Relaxed structures: Mo3Cr on amorphous HfO2

The learned potential PET-MAD made the oxide and the electrode by melting and quenching. DFT then relaxed the atoms toward forces of 0.1 eV/Å.

A periodic stack of oxide and electrode (Cr21Hf42Mo61O84), relaxed in r2SCAN:
208
Lattice="10.5 0 0 0 10.5 0 0 0 26.688" pbc="T T T"
Hf 5.842 4.263 0.199
O 7.984 5.463 0.219
Hf 4.695 10.409 0.215
Hf 1.289 1.402 0.555
Hf 0.063 8.61 0.719
O 9.841 2.135 0.85
Hf 7.948 1.165 0.883
O 5.285 2.742 1.419
O 2.25 5.161 1.359
O 1.221 10.096 1.428
O 9.007 9.905 1.602
O 6.271 0.23 1.652
O 9.993 4.656 1.652
O 1.62 7.666 1.651
O 7.154 7.551 1.919
O 3.99 9.598 1.889
O 6.377 4.935 2.19
O 9.719 7.248 2.185
O 7.938 2.63 2.394
O 1.344 2.171 2.469
Hf 8.195 5.705 2.461
Hf 0.984 5.889 2.656
Hf 9.908 2.925 2.976
Hf 2.327 9.035 3.024
Hf 8.319 8.694 3.084
Hf 6.008 3.172 3.175
Hf 5.215 10.37 3.476
O 3.603 0.984 3.739
O 1.174 4.242 3.909
O 9.078 4.601 3.91
Hf 2.527 2.602 4.114
O 4.278 3.582 4.181
O 1.433 7.307 4.157
O 6.83 9.326 4.246
O 6.312 1.462 4.301
O 8.007 6.811 4.307
O 1.214 10.07 4.254
O 9.204 1.583 4.377
O 3.957 8.86 4.378
O 9.462 8.975 4.794
O 6.818 4.096 5.111
O 4.632 6.046 5.274
Hf 10.424 0.388 5.423
O 1.122 2.018 5.483
Hf 8.437 5.353 5.752
Hf 7.526 2.149 5.9
Hf 0.378 7.654 5.882
O 0.058 5.657 6.015
Hf 4.095 7.678 6.008
Hf 4.79 4.255 6.123
Hf 7.699 8.801 6.108
O 9.141 3.45 6.317
O 2.82 3.718 6.383
O 8.132 0.238 6.483
Hf 0.702 3.796 6.501
O 5.8 8.478 6.639
O 5.68 2.456 6.713
O 8.916 7.314 6.766
O 2.218 7.659 6.804
O 0.315 9.546 6.947
Mo 1.904 9.307 8.292
Mo 7.434 0.004 8.621
Mo 6.065 2.789 8.649
Mo 2.785 3.663 8.577
Mo 6.021 7.855 8.633
Mo 2.218 6.787 8.823
Mo 10.07 10.415 8.813
Mo 4.974 5.555 8.921
Mo 8.643 7.686 8.939
Mo 4.87 0.041 9.21
Mo 0.59 2.43 9.203
Mo 7.516 5.133 9.241
Mo 0.231 5.33 9.568
Mo 8.508 2.16 9.717
Mo 2.3 0.533 10.068
Mo 0.44 8.438 10.272
Mo 4.28 2.492 10.411
Mo 3.654 8.016 10.39
Cr 6.605 1.156 10.818
Mo 3.248 5.065 10.834
Mo 6.614 8.609 11.013
Cr 1.483 3.402 11.148
Cr 5.532 6.431 11.12
Mo 8.752 9.901 11.198
Mo 6.448 4.003 11.274
Mo 9.522 4.084 11.428
Mo 8.571 6.769 11.402
Mo 0.119 1.101 11.582
Mo 1.09 6.489 11.716
Mo 4.535 10.432 11.682
Cr 8.156 1.887 12.279
Mo 2.238 9.336 12.419
Mo 2.735 1.756 12.609
Cr 4.638 4.315 12.974
Cr 6.709 10.474 13.002
Mo 3.478 6.756 13.062
Cr 0.034 8.563 13.065
Cr 6.278 6.327 13.317
Cr 5.124 8.549 13.282
Mo 5.487 1.993 13.415
Mo 1.789 4.527 13.364
Mo 7.669 4.197 13.479
Mo 10.384 2.813 13.707
Mo 9.444 6.067 13.678
Mo 9.274 10.491 13.876
Cr 1.43 0.357 14.111
Mo 7.91 8.282 14.295
Cr 4.159 0.001 14.478
Mo 7.893 1.872 14.82
Mo 2.973 2.575 14.956
Mo 2.714 8.538 14.998
Mo 1.092 6.415 15.081
Mo 3.876 5.31 15.171
Cr 6.423 10.184 15.349
Cr 7.095 6.08 15.457
Mo 5.147 7.713 15.545
Mo 6.139 3.818 15.653
Mo 0.238 9.307 15.741
Mo 9.269 4.261 15.779
Mo 0.003 1.663 16.008
Cr 5.36 1.524 16.314
Cr 1.256 4.064 16.283
Mo 9.342 7.286 16.389
Cr 8.528 10.2 16.615
Mo 2.464 0.446 16.722
Mo 3.857 3.465 17.153
Cr 7.778 2.168 17.263
Mo 4.615 9.779 17.325
Mo 2.729 5.873 17.4
Mo 7.032 8.25 17.352
Mo 1.749 8.38 17.479
Cr 5.434 5.716 17.596
Mo 7.993 5.33 17.656
Cr 10.383 0.342 18.014
Mo 0.194 5.732 18.014
Mo 1.574 2.737 18.311
Cr 6.029 3.142 18.338
Cr 7.234 0.453 18.419
Mo 9.781 3.049 18.539
Mo 4.499 7.495 18.509
Mo 9.59 8.756 18.569
Mo 4.487 1.395 18.861
O 6.436 4.9 19.061
Hf 2.153 10.33 19.734
O 2.607 1.872 20.048
O 0.102 6.086 20.019
Hf 7.105 7.603 20.236
O 5.785 2.654 20.324
O 7.874 0.881 20.44
O 5.048 7.323 20.436
O 9.46 3.582 20.494
O 0.291 10.045 20.519
Hf 7.484 3.938 20.62
O 9.095 8.231 20.683
O 2.544 8.533 20.707
Hf 0.859 4.389 20.812
O 4.156 0.157 21.041
Hf 0.687 7.763 21.046
O 3.017 4.331 21.238
O 6.551 9.294 21.22
O 7.342 5.854 21.357
Hf 6.076 0.957 21.459
Hf 4.45 8.724 21.744
Hf 8.968 10.132 21.661
Hf 3.079 2.441 21.953
O 1.275 6.058 22.185
O 1.051 2.907 22.276
O 7.318 3.489 22.584
O 10.065 0.658 22.917
O 4.874 2.062 22.905
Hf 3.1 5.603 22.905
O 4.973 6.345 23.019
O 0.574 8.46 23.018
O 7.33 0.67 23.083
O 3.161 8.189 23.247
O 8.609 8.772 23.323
Hf 6.946 5.512 23.367
O 5.387 9.244 23.537
O 2.479 1.097 23.685
O 3.013 3.789 23.751
O 8.836 5.818 23.797
Hf 0.436 1.96 23.983
Hf 7.288 2.34 24.441
Hf 9.878 7.378 24.374
Hf 1.886 9.497 24.359
Hf 7.192 9.552 24.439
O 6.745 7.274 24.546
O 9.266 2.958 24.593
O 6.247 4.141 24.764
Hf 4.615 7.645 24.809
Hf 3.91 2.273 24.862
O 2.996 6.259 24.883
O 5.572 1.308 25.42
O 0.727 0.452 25.46
O 7.998 0.547 25.624
O 0.885 8.274 25.59
O 3.485 9.225 25.624
O 0.2 5.612 25.707
O 1.129 3.143 25.91
O 8.86 8.132 26.008
O 3.954 3.848 26.147
Hf 2.189 4.924 26.137
O 5.993 8.995 26.144
Hf 9.508 4.061 26.355
O 3.193 1.262 26.537
O 7.551 2.967 26.492
O 5.293 6.299 26.454
Hf 7.06 7.26 26.65

A periodic stack of oxide and electrode (Cr21Hf42Mo61O84), relaxed in r2SCAN:
208
Lattice="10.5 0 0 0 10.5 0 0 0 25.9469" pbc="T T T"
O 6.386 4.99 0.039
O 9.699 0.283 0.123
O 3.722 3.88 0.211
O 1.533 6.068 0.223
Hf 2.93 1.992 0.279
O 8.579 3.479 0.43
Hf 6.622 2.941 0.643
Hf 5.479 10.353 0.63
O 4.315 8.688 0.681
Hf 5.856 7.052 0.921
O 3.969 6.207 1.136
O 7.024 8.919 1.113
O 9.728 5.62 1.199
O 9.715 8.373 1.182
O 4.874 1.812 1.339
O 1.818 8.51 1.295
Hf 10.488 3.71 1.619
O 2.387 0.522 1.652
Hf 0.263 10.112 1.694
O 2.09 3.103 1.938
Hf 0.644 6.908 2.096
O 10.446 1.709 2.268
O 5.635 4.103 2.273
Hf 3.657 4.564 2.3
O 7.282 6.385 2.329
O 7.28 2.283 2.622
O 5.303 10.26 2.63
Hf 8.257 8.305 2.716
Hf 3.437 8.984 2.824
O 5.043 7.733 2.851
O 8.985 10.233 2.876
O 0.933 5.023 3.033
Hf 5.444 1.593 3.433
Hf 2.026 1.539 3.457
O 9.155 3.808 3.465
O 2.243 7.376 3.507
Hf 7.188 4.46 3.572
O 1.108 10.06 3.632
O 3.716 2.819 3.707
O 9.975 7.691 3.653
Hf 8.948 1.546 3.866
O 4.256 5.538 4.101
O 3.544 0.269 4.168
O 7.082 8.684 4.284
O 0.573 2.284 4.619
Hf 5.66 7.261 4.706
O 7.03 1.013 4.778
O 5.968 3.309 4.827
Hf 0.243 4.204 4.971
O 7.127 5.852 4.998
O 3.973 8.366 5.237
Hf 0.228 9.121 5.3
O 2.134 4.656 5.443
Hf 2.754 6.647 5.433
O 9.384 0.252 5.455
Hf 4.111 3.819 5.605
O 1.026 7.409 6.041
Hf 7.392 9.823 6.029
O 3.53 1.936 6.175
O 9.556 5.239 6.207
Hf 3.709 10.37 6.248
O 9.014 8.403 6.267
O 1.685 10.078 6.385
O 4.309 5.645 6.61
O 6.418 7.904 6.585
Mo 6.84 2.452 6.652
Hf 8.112 6.595 6.762
O 5.651 10.497 6.796
Cr 8.666 3.623 7.081
Mo 9.342 1.289 7.326
Mo 5.764 4.5 8.147
Mo 1.077 7.143 8.102
Mo 3.449 2.383 8.193
Mo 2.934 5.297 8.223
Cr 10.185 5.298 8.17
Mo 9.242 9.083 8.363
Cr 1.685 10.114 8.361
Mo 0.624 2.834 8.534
Mo 6.67 7.953 8.673
Mo 7.027 0.526 8.867
Mo 3.207 8.29 8.996
Cr 3.973 0.359 9.179
Cr 7.519 5.484 9.275
Mo 8.282 3.094 9.355
Cr 5.596 2.292 9.468
Mo 9.966 0.788 9.777
Mo 4.875 6.354 9.923
Mo 9.326 6.927 9.898
Mo 0.824 4.671 10.211
Cr 5.465 9.107 10.209
Mo 3.617 4.055 10.36
Mo 0.535 8.777 10.355
Mo 2.139 1.988 10.57
Mo 8.063 9.564 10.802
Mo 2.346 6.748 10.891
Mo 6.238 4.131 11.214
Mo 2.768 10.084 11.15
Mo 5.24 0.774 11.387
Mo 6.886 7.045 11.399
Mo 7.891 1.701 11.626
Mo 10.223 2.848 11.787
Mo 8.732 4.967 11.777
Cr 4.225 8.147 11.921
Cr 10.235 0.079 12.25
Cr 2.147 4.226 12.612
Mo 0.527 6.173 12.607
Mo 4.586 5.473 12.701
Mo 9.177 7.987 12.723
Mo 3.938 2.774 13.012
Mo 6.371 9.038 12.997
Mo 1.399 8.96 13.107
Mo 1.545 1.388 13.461
Cr 2.857 7.102 13.47
Mo 6.16 1.535 13.685
Cr 6.829 6.158 13.697
Cr 8.229 10.286 13.689
Mo 7.754 3.776 13.825
Mo 4.028 9.977 13.884
Mo 9.285 1.724 14.255
Mo 0.372 3.757 14.318
Mo 9.295 5.714 14.558
Mo 5.087 7.429 14.872
Mo 2.676 5.424 15.081
Mo 10.465 9.775 15.111
Cr 0.434 7.306 15.172
Cr 2.652 2.849 15.281
Mo 5.052 4.242 15.28
Mo 8.086 8.044 15.305
Cr 2.312 0.204 15.444
Cr 4.539 1.56 15.539
Cr 2.548 8.238 15.599
Mo 6.355 10.074 15.656
Mo 7.044 2.388 16.093
Mo 7.07 5.509 16.277
Mo 0.548 1.895 16.42
Cr 9.142 3.587 16.502
Cr 0.686 4.777 16.639
Mo 8.738 0.3 16.666
Mo 4.204 9.447 16.922
Cr 9.28 6.194 16.984
Mo 4.363 6.415 17.069
Mo 1.664 6.965 17.394
Mo 6.612 7.955 17.406
Mo 3.161 1.527 17.627
Mo 2.986 4.059 17.642
Mo 9.785 8.39 17.648
Mo 1.43 9.773 17.653
Mo 5.513 3.447 17.809
Mo 5.565 0.717 18.024
O 0.861 7.91 19.098
O 2.109 0.555 19.238
O 6.642 4.333 19.314
Hf 7.842 6.012 19.383
O 7.349 8.031 19.401
Hf 0.996 2.35 19.509
O 1.766 4.236 19.769
O 5.466 10.391 19.907
Hf 0.972 6.212 20.25
O 9.774 2.217 20.329
Hf 3.762 0.934 20.55
O 9.497 5.658 20.66
O 4.494 3.02 20.783
O 2.901 6.16 21.041
Hf 6.871 9.282 20.959
O 8.908 9.983 20.98
Hf 6.127 4.125 21.231
O 2.156 2.119 21.31
O 6.863 6.017 21.259
O 2.922 9.695 21.559
Hf 2.89 4.06 21.682
Hf 8.792 1.381 21.819
O 7.763 3.216 21.808
O 0.934 7.693 21.826
O 6.853 0.666 21.923
O 5.244 8.12 22.021
Hf 3.15 7.779 22.228
O 0.939 4.771 22.308
Hf 9.273 4.59 22.448
Hf 10.01 8.946 22.443
O 7.939 8.229 22.488
O 4.402 0.996 22.601
O 4.811 4.967 22.57
O 0.471 0.226 22.9
O 9.82 2.766 23.137
Hf 6.551 7.009 23.216
Hf 2.728 0.2 23.395
O 7.6 5.252 23.572
O 2.917 3.616 23.736
O 8.519 0.55 23.814
Hf 6.099 0.948 23.8
O 2.716 6.319 23.89
O 2.847 8.837 24.058
O 9.937 5.364 24.257
O 9.82 8.568 24.324
Hf 1.377 4.865 24.429
O 5.893 2.926 24.512
O 6.327 9.564 24.53
Hf 10.306 1.452 24.557
Hf 4.741 4.623 24.556
O 5.043 6.766 24.778
O 1.71 0.981 24.963
O 4.2 0.698 25.081
O 7.562 7.279 25.274
Hf 8.311 9.363 25.311
O 0.742 3.209 25.645
Hf 8.418 5.462 25.584
Hf 2.958 7.448 25.644
O 6.987 1.037 25.899

A periodic stack of oxide and electrode (Cr21Hf42Mo61O84), relaxed in r2SCAN:
208
Lattice="10.5 0 0 0 10.5 0 0 0 25.7471" pbc="T T T"
O 6.612 9.304 0.275
O 8.028 1.348 0.382
Hf 7.018 3.318 0.396
Hf 3.843 5.724 0.447
O 7.25 5.326 0.456
O 5.226 1.558 0.931
Hf 3.348 2.763 0.911
O 8.737 7.835 0.869
Hf 0.244 7.175 1.014
O 2.467 7.1 1.054
O 5.037 7.177 1.216
O 1.476 3.32 1.618
O 9.524 3.281 1.609
Hf 6.992 7.024 1.619
O 10.411 0.46 1.713
O 2.086 9.888 1.735
Hf 3.734 8.696 1.91
O 3.927 4.555 2.036
Hf 8.764 1.432 2.274
O 7.036 2.882 2.425
O 10.408 5.803 2.487
O 7.237 0.269 2.856
O 3.614 2.19 2.852
Hf 5.519 1.481 3.046
O 0.189 8.205 2.977
O 4.506 10.154 3.055
Hf 0.214 3.901 3.231
O 7.048 5.668 3.213
O 6.428 8.157 3.206
Hf 0.819 10.017 3.311
Hf 3.428 4.013 3.921
O 3.089 8.221 3.893
O 9.134 2.51 4.059
O 1.826 5.31 4.178
O 9.454 10.486 4.244
O 1.55 2.822 4.324
Hf 7.545 3.99 4.305
Hf 9.975 6.772 4.331
O 5.49 3.175 4.386
O 4.366 5.838 4.512
Hf 7.396 9.511 4.451
O 9.392 4.884 4.615
O 2.042 0.12 4.818
Hf 6.145 6.724 4.841
O 8.308 7.692 4.818
O 5.808 0.623 4.972
Hf 4.04 9.79 5.078
Hf 2.699 6.775 5.358
O 5.77 8.637 5.579
O 0.703 7.164 5.829
Hf 8.977 1.302 5.893
O 3.515 3.339 5.944
O 6.868 5.175 5.864
Hf 2.051 1.823 5.999
O 7.462 2.64 6.045
Hf 5.342 2.243 6.33
O 7.935 10.133 6.41
O 3.832 0.832 6.491
O 3.223 8.504 6.491
O 0.182 1.871 6.613
Mo 6.502 8.619 7.639
Mo 3.781 4.385 7.742
Cr 7.509 3.525 7.816
Mo 5.997 5.629 7.838
Mo 0.36 6.723 7.852
Mo 3.965 7.193 8.052
Mo 2.186 9.242 8.242
Mo 8.41 10.219 8.533
Mo 3.419 1.297 8.669
Mo 0.157 1.523 8.706
Mo 9.824 4.472 8.698
Cr 2.092 5.475 8.821
Mo 8.245 7.183 8.951
Mo 5.632 2.976 9.244
Mo 5.668 10.403 9.222
Cr 8.139 2.246 9.275
Mo 10.284 8.737 9.45
Mo 1.747 3.148 9.699
Cr 5.508 7.641 9.87
Cr 3.724 9.256 10.148
Mo 7.523 5.178 10.197
Mo 1.687 0.195 10.262
Mo 1.863 7.463 10.278
Mo 4.538 5.18 10.376
Cr 7.459 9.034 10.472
Mo 10.436 5.693 10.676
Mo 9.527 0.259 11.106
Mo 4.155 1.723 11.16
Mo 9.569 3.007 11.178
Mo 7.077 0.947 11.251
Mo 2.408 4.61 11.711
Mo 6.69 3.392 11.802
Cr 6.41 7.059 11.753
Mo 9.105 7.811 11.859
Cr 5.284 9.595 11.862
Mo 3.615 7.37 12.092
Cr 1.22 9.085 12.113
Mo 1.09 1.554 12.347
Mo 8.562 5.173 12.746
Cr 3.309 10.315 12.69
Cr 0.71 6.768 12.912
Mo 4.941 4.667 13.069
Mo 7.466 9.543 13.298
Mo 0.569 4.284 13.404
Mo 5.417 1.592 13.479
Mo 8.591 1.893 13.526
Mo 10.09 9.808 13.712
Mo 2.932 2.627 13.807
Mo 4.842 8.23 13.991
Mo 7.031 6.682 14.06
Mo 2.964 5.69 14.273
Cr 2.07 8.124 14.255
Mo 6.851 3.902 14.797
Mo 1.74 10.414 14.822
Mo 0.255 2.052 14.925
Mo 9.206 7.629 14.946
Mo 9.386 4.702 15.273
Mo 4.165 0.131 15.404
Cr 4.407 3.355 15.489
Cr 5.096 6.045 15.625
Cr 8.749 10.418 15.615
Cr 6.226 1.302 15.848
Cr 1.77 4.05 15.906
Cr 1.047 6.198 15.859
Mo 6.407 8.845 15.978
Cr 3.321 7.865 16.265
Mo 8.433 2.326 16.421
Mo 0.598 8.694 16.426
Cr 2.354 1.869 16.54
Mo 7.291 6.254 16.704
Cr 3.517 5.234 16.974
Mo 0.073 0.561 17.313
Mo 6.036 4.111 17.344
Mo 9.756 6.39 17.393
Mo 0.258 3.349 17.495
Mo 4.374 1.989 17.584
Mo 8.417 8.849 17.585
Mo 2.702 9.865 17.695
Mo 7.547 0.6 18.024
Mo 4.712 7.103 17.98
Mo 5.213 9.88 18.004
Mo 8.451 4.164 18.2
O 3.289 5.671 18.918
O 1.032 0.125 19.198
Hf 1.364 5.385 19.183
O 10.422 6.781 19.347
O 0.919 3.408 19.52
O 6.46 3.541 19.524
Hf 2.142 1.751 19.706
O 3.92 2.903 19.709
O 8.516 8.594 19.717
Hf 0.17 8.874 19.925
Hf 4.867 4.902 19.979
O 7.496 1.003 20.089
Hf 5.407 1.426 20.212
O 9.048 4.366 20.175
O 5.638 9.877 20.424
Hf 8.587 6.62 20.643
O 4.655 7.097 20.551
Hf 3.818 8.898 20.694
O 6.657 5.625 20.925
O 1.845 8.746 21.04
O 3.467 0.702 21.152
O 1.526 5.121 21.283
Hf 7.725 9.797 21.253
Hf 7.495 3.804 21.474
O 10.102 7.505 21.544
O 1.229 1.995 21.634
Hf 0.053 3.662 21.641
O 9.731 9.944 21.636
O 5.924 2.555 21.822
O 7.259 7.88 21.791
O 4.327 5.015 22.098
O 8.898 2.508 22.326
O 8.89 5.255 22.354
Hf 5.654 6.714 22.544
O 4.409 8.525 22.748
Hf 2.642 1.265 22.979
Hf 2.382 5.199 23.15
Hf 0.243 8.613 23.066
O 3.096 3.202 23.25
O 6.613 4.715 23.321
O 1.719 7.141 23.356
O 7.329 10.316 23.447
Hf 5.09 3.288 23.488
O 0.627 4.159 23.5
O 4.524 1.093 23.649
O 1.885 9.984 23.621
O 9.369 7.475 23.981
Hf 8.696 1.514 24.127
O 4.055 6.419 24.243
O 6.876 7.143 24.244
Hf 8.398 5.653 24.307
Hf 3.126 8.314 24.268
O 6.621 2.189 24.42
O 9.677 10.086 24.478
Hf 8.027 8.789 24.759
O 0.083 1.828 24.868
O 8.699 3.608 24.864
Hf 5.655 0.339 25.147
O 2.511 1.436 25.416
O 2.332 4.576 25.37
O 0.991 8.572 25.393
O 4.925 3.853 25.527
Hf 0.318 3.735 25.633
O 10.16 5.662 25.587
Hf 0.995 0.098 25.704
O 4.023 9.472 25.664

A periodic stack of oxide and electrode (Cr21Hf42Mo61O84), relaxed in r2SCAN:
208
Lattice="10.5 0 0 0 10.5 0 0 0 25.8875" pbc="T T T"
Hf 5.811 1.881 0.146
Hf 8.488 4.811 0.058
Hf 3.533 9.364 0.078
Hf 8.94 9.143 0.214
Hf 5.887 6.902 0.288
O 2.152 0.285 0.828
O 1.63 5.284 0.769
O 4.742 3.369 0.915
O 7.133 8.682 0.931
O 2.214 8.01 1.04
O 10.099 7.703 1.052
O 4.811 0.39 1.163
O 4.273 5.806 1.184
O 7.379 1.824 1.319
O 7.154 5.614 1.438
O 4.691 8.254 1.629
O 0.09 2.149 1.771
O 9.49 4.657 1.795
O 9.322 9.987 2.061
Hf 0.961 4.019 2.245
O 2.609 2.71 2.277
Hf 3.2 7.005 2.48
Hf 6.101 9.603 2.581
Hf 8.864 1.504 2.695
Hf 2.94 0.728 2.762
Hf 4.364 3.867 2.828
Hf 10.497 8.37 2.971
O 2.729 5.058 3.068
Hf 8.029 5.189 3.292
O 1.492 9.793 3.334
O 1.357 6.996 3.46
O 4.33 9.998 3.647
O 4.873 2.177 3.727
O 5.924 4.931 3.664
O 9.14 6.853 3.702
O 7.264 0.508 3.757
O 8.509 3.255 3.86
O 6.306 8.403 4.043
O 0.499 4.229 4.196
O 9.872 1.063 4.524
O 3.77 7.043 4.501
O 2.314 1.332 4.563
O 9.937 9.002 4.884
Hf 2.019 5.65 4.992
O 3.746 4.306 5.176
Hf 6.059 1.838 5.341
O 7.723 5.633 5.416
Hf 4.644 8.853 5.365
Hf 1.069 10.349 5.376
Hf 8.3 10.292 5.552
Hf 9.901 2.947 5.652
Hf 5.518 5.395 5.656
Hf 9.212 7.025 5.833
O 8.027 1.799 6.005
Hf 2.866 2.632 5.984
O 2.743 9.415 6.013
O 0.653 6.62 6.068
O 6.111 10.342 6.056
O 6.253 3.667 6.332
O 1.38 4.05 6.408
O 5.513 7.313 6.412
O 0.881 1.661 6.505
O 4.514 1.82 6.623
O 8.194 8.562 6.611
Mo 7.822 4.808 7.52
Mo 0.787 5.472 7.907
Mo 6.824 7.764 7.987
Mo 7.818 1.85 8.107
Mo 4.257 7.081 8.149
Mo 2.34 9.184 8.179
Mo 0.083 0.748 8.255
Cr 8.932 9.529 8.281
Mo 1.563 2.961 8.371
Mo 6.241 10.405 8.369
Mo 4.977 2.912 8.464
Mo 9.467 3.479 9.056
Mo 9.421 6.555 9.121
Mo 3.484 4.871 9.192
Mo 6.397 5.785 9.427
Mo 2.852 0.565 9.514
Mo 1.883 7.087 9.558
Mo 4.972 8.757 9.89
Cr 5.518 1.396 10.095
Mo 8.44 0.796 10.236
Cr 7.234 3.321 10.166
Mo 7.92 8.276 10.267
Mo 0.171 9.444 10.252
Cr 0.525 1.739 10.621
Mo 0.671 4.528 10.607
Mo 2.911 2.819 10.717
Cr 4.166 6.721 11.049
Mo 5.263 4.238 11.255
Mo 2.464 8.989 11.323
Mo 8.496 5.51 11.404
Mo 0.308 7.178 11.534
Cr 9.097 3.141 11.646
Mo 6.631 9.864 11.85
Cr 6.471 6.945 11.942
Mo 4.272 0.455 12.017
Mo 2.655 5.206 12.072
Cr 1.713 0.742 12.23
Mo 9.573 0.821 12.606
Mo 6.874 1.806 12.618
Cr 4.573 8.249 12.655
Mo 8.721 8.239 12.705
Mo 1.132 3.117 13.037
Mo 4.102 2.86 13.146
Cr 6.873 4.091 13.113
Cr 2.489 7.344 13.363
Mo 0.199 5.793 13.701
Mo 0.534 9.177 13.705
Mo 5.21 5.67 13.907
Cr 7.922 6.064 13.934
Mo 9.195 3.557 14.128
Mo 3.031 9.959 14.077
Cr 8.146 10.182 14.221
Mo 6.184 8.473 14.424
Cr 5.412 0.509 14.54
Mo 0.318 1.306 14.769
Mo 2.954 4.788 14.849
Mo 9.041 7.949 15.224
Mo 7.563 1.725 15.322
Mo 2.995 1.927 15.278
Cr 5.256 3.119 15.395
Mo 3.834 7.374 15.375
Cr 7.171 4.334 15.679
Mo 1.176 7.221 15.802
Mo 0.905 4.039 15.957
Cr 6.982 6.736 15.977
Cr 9.346 5.514 16.109
Cr 4.495 9.671 16.281
Mo 1.948 9.863 16.371
Mo 7.066 9.72 16.596
Mo 9.836 10.274 16.576
Mo 9.321 2.822 16.943
Mo 5.042 5.341 16.971
Mo 5.184 1.205 17.373
Mo 1.271 1.645 17.437
Mo 3.403 3.444 17.533
Mo 2.233 5.834 17.524
Cr 5.88 7.617 17.615
Mo 8.86 7.901 17.663
Cr 6.547 3.301 17.779
Mo 3.48 8.149 17.92
Mo 8.007 0.967 18.034
Mo 7.876 5.408 18.034
O 10.375 7.86 19.139
Hf 0.907 9.61 19.091
O 4.929 0.563 19.484
O 1.276 1.212 19.467
O 3.37 3.455 19.617
O 2.903 9.202 19.657
O 7.014 3.62 19.831
O 2.035 5.943 19.776
O 8.937 5.588 19.925
Hf 3.198 1.529 19.982
Hf 3.974 5.374 19.968
O 7.879 0.826 20.064
O 6.98 8.726 20.076
O 9.866 2.812 20.276
Hf 4.934 9.091 20.345
Hf 7.205 6.81 20.449
Hf 6.243 1.852 20.612
Hf 0.302 6.622 20.637
O 5.178 7.008 20.598
O 10.228 10.137 20.728
Hf 8.614 3.986 21.18
Hf 8.304 9.741 21.387
Hf 0.182 1.534 21.505
O 8.942 7.707 21.451
O 2.235 0.595 21.674
O 4.372 1.934 21.678
O 4.681 4.686 21.735
O 6.241 10.463 21.736
O 1.235 7.938 21.798
O 7.081 2.823 22.339
O 1.617 3.015 22.35
O 10.184 5.462 22.257
O 7.393 5.597 22.306
O 4.132 9.016 22.254
O 9.048 0.661 22.642
Hf 2.193 9.319 22.744
O 9.595 3.05 22.789
Hf 5.86 4.363 23.192
Hf 3.065 1.877 23.29
O 7.509 8.712 23.297
Hf 8.777 6.98 23.399
Hf 5.721 9.736 23.546
Hf 0.611 4.181 23.737
O 1.338 0.632 23.931
Hf 8.45 1.911 24.096
O 4.523 3.084 24.238
O 2.098 5.588 24.23
O 3.965 0.233 24.318
O 6.697 0.786 24.522
O 9.997 8.216 24.483
O 2.266 8.468 24.552
O 5.08 5.596 24.687
O 9.957 5.666 24.789
O 2.053 2.967 25.001
O 7.235 3.491 24.964
O 7.59 6.49 25.003
O 5.099 8.405 24.974
O 9.918 3.09 25.189
O 9.444 0.515 25.405
Hf 3.473 4.598 25.49
Hf 1.042 7.039 25.474
Hf 0.781 1.432 25.736
